Relaxed structures from a DFT study of the reaction CO2* → CO* + O* on Rh(111) precovered with 9.9 O per nm²

They can include metastable forms and reference structures, such as a clean host or a free molecule. Learned potentials proposed many of the starting structures, and made any amorphous part.

A slab (O10Rh64), relaxed in rev-vdW-DF2 with the first 32 atoms held:
74
Lattice="10.7803 0 0 -5.3901 9.336 0 0 0 22.5" pbc="T T F"
Rh 0 1.556 6
Rh 2.695 1.556 6
Rh 5.39 1.556 6
Rh 8.085 1.556 6
Rh -1.347 3.89 6
Rh 1.347 3.89 6
Rh 4.043 3.89 6
Rh 6.738 3.89 6
Rh -2.695 6.224 6
Rh 0 6.224 6
Rh 2.695 6.224 6
Rh 5.39 6.224 6
Rh -4.043 8.558 6
Rh -1.348 8.558 6
Rh 1.348 8.558 6
Rh 4.043 8.558 6
Rh 1.347 0.778 8.2
Rh 4.043 0.778 8.2
Rh 6.738 0.778 8.2
Rh 9.433 0.778 8.2
Rh 0 3.112 8.2
Rh 2.695 3.112 8.2
Rh 5.39 3.112 8.2
Rh 8.085 3.112 8.2
Rh -1.347 5.446 8.2
Rh 1.347 5.446 8.2
Rh 4.043 5.446 8.2
Rh 6.738 5.446 8.2
Rh -2.695 7.78 8.2
Rh 0 7.78 8.2
Rh 2.695 7.78 8.2
Rh 5.39 7.78 8.2
Rh 2.706 0.001 10.373
Rh 8.077 0.005 10.381
Rh 1.349 2.322 10.367
Rh 4.046 2.332 10.351
Rh 6.743 2.334 10.398
Rh 9.438 2.319 10.379
Rh -2.696 4.679 10.351
Rh -0.004 4.67 10.354
Rh 2.705 4.672 10.367
Rh 5.395 4.658 10.373
Rh -1.357 6.997 10.351
Rh 1.363 7.004 10.379
Rh 4.054 7.011 10.382
Rh 6.723 7.01 10.383
Rh 0.003 9.331 10.398
Rh 5.388 9.322 10.382
Rh 1.262 3.939 12.5
Rh 0.043 1.603 12.614
Rh 2.709 1.616 12.637
Rh 5.3 1.608 12.611
Rh 3.997 3.848 12.637
Rh -1.292 3.941 12.581
Rh 6.75 3.901 12.633
Rh -0.016 6.15 12.581
Rh -2.697 6.225 12.643
Rh 2.676 6.163 12.615
Rh -1.351 8.542 12.633
Rh 5.36 6.237 12.658
Rh 4.093 8.529 12.661
Rh -4.069 8.578 12.658
Rh 8.091 1.579 12.753
Rh 1.331 8.541 12.753
O 6.617 0.848 13.861
O 9.518 0.781 13.858
O 1.383 0.858 13.871
O 8.197 3.237 13.854
O 3.991 5.375 13.871
O 6.725 5.452 13.854
O -0.052 7.62 13.854
O 2.736 7.705 13.858
O -2.707 7.788 13.854
O 4.024 2.345 13.957
